Relaxed point defects in Hf3MgC2 (P63/mmc)

Each is one defect in a periodic cell, named by the atoms that it adds and removes. Nearby atoms may have rearranged, and its site needn't be the most stable one. Unless it was free, the lattice is the bulk crystal's, which may come from another functional.

One interstitial He atom (C28HeHf42Mg14), relaxed in r2SCAN with the lattice free:
85
Lattice="-6.5887 -5.706 0 -8.2359 2.853 0 0.0001 0.0001 -20.9543" pbc="T T T"
Hf -6.566 -5.684 -20.943
Hf -11.509 -2.829 -20.94
Hf -8.214 -2.828 -20.94
Hf -4.92 -2.829 -20.943
Hf -9.861 0.026 -20.943
Hf -6.569 0.024 -20.943
Hf -3.273 0.024 -20.94
C -8.215 -4.73 -19.551
C -13.156 -1.878 -19.55
C -9.862 -1.878 -19.551
C -6.567 -1.878 -19.55
C -3.273 -1.877 -19.55
C -4.919 0.975 -19.551
C -8.214 0.975 -19.548
Hf -9.862 -3.78 -18.394
Hf -6.566 -3.781 -18.395
Hf -11.508 -0.925 -18.395
Hf -8.215 -0.927 -18.394
Hf -4.922 -0.927 -18.395
Hf -1.626 -0.926 -18.394
Hf -6.567 1.926 -18.394
Mg -6.569 -5.682 -15.708
Mg -11.511 -2.825 -15.708
Mg -8.211 -2.83 -15.708
Mg -4.921 -2.829 -15.708
Mg -9.862 0.023 -15.708
Mg -6.567 0.025 -15.708
Mg -3.277 0.021 -15.708
Hf -9.864 -3.781 -13.022
Hf -6.568 -3.782 -13.021
Hf -11.51 -0.926 -13.021
Hf -8.217 -0.928 -13.021
Hf -4.924 -0.928 -13.021
Hf -1.628 -0.927 -13.021
Hf -6.568 1.925 -13.021
C -8.217 -4.731 -11.864
C -13.157 -1.878 -11.865
C -9.864 -1.879 -11.864
C -6.569 -1.879 -11.865
C -3.275 -1.878 -11.865
C -8.216 0.974 -11.867
C -4.921 0.974 -11.864
Hf -6.568 -5.684 -10.473
Hf -11.511 -2.83 -10.475
Hf -8.216 -2.829 -10.475
Hf -4.922 -2.83 -10.473
Hf -9.863 0.025 -10.473
Hf -6.571 0.023 -10.473
Hf -3.275 0.023 -10.475
C -9.864 -3.781 -9.081
C -6.567 -3.783 -9.085
C -11.51 -0.924 -9.085
C -8.218 -0.921 -9.083
C -4.925 -0.929 -9.085
C -1.621 -0.93 -9.083
C -6.574 1.921 -9.083
Hf -8.211 -4.728 -7.931
Hf -13.152 -1.88 -7.925
Hf -9.869 -1.876 -7.931
Hf -6.573 -1.883 -7.925
Hf -3.276 -1.873 -7.925
Hf -8.216 0.974 -7.919
Hf -4.922 0.968 -7.931
Mg -6.592 -5.3 -5.231
Mg -11.585 -2.933 -5.23
Mg -4.921 -2.829 -5.231
Mg -8.268 -2.713 -5.23
Mg -10.182 -0.188 -5.231
Mg -6.225 -0.147 -5.231
Mg -3.147 0.01 -5.23
He -8.216 0.974 -5.223
Hf -8.21 -4.727 -2.53
Hf -13.151 -1.879 -2.536
Hf -9.867 -1.875 -2.53
Hf -6.572 -1.882 -2.536
Hf -3.275 -1.872 -2.536
Hf -8.215 0.975 -2.542
Hf -4.92 0.969 -2.53
C -9.862 -3.78 -1.38
C -6.565 -3.782 -1.376
C -11.508 -0.924 -1.376
C -8.216 -0.92 -1.378
C -4.924 -0.928 -1.376
C -1.619 -0.929 -1.378
C -6.572 1.921 -1.378
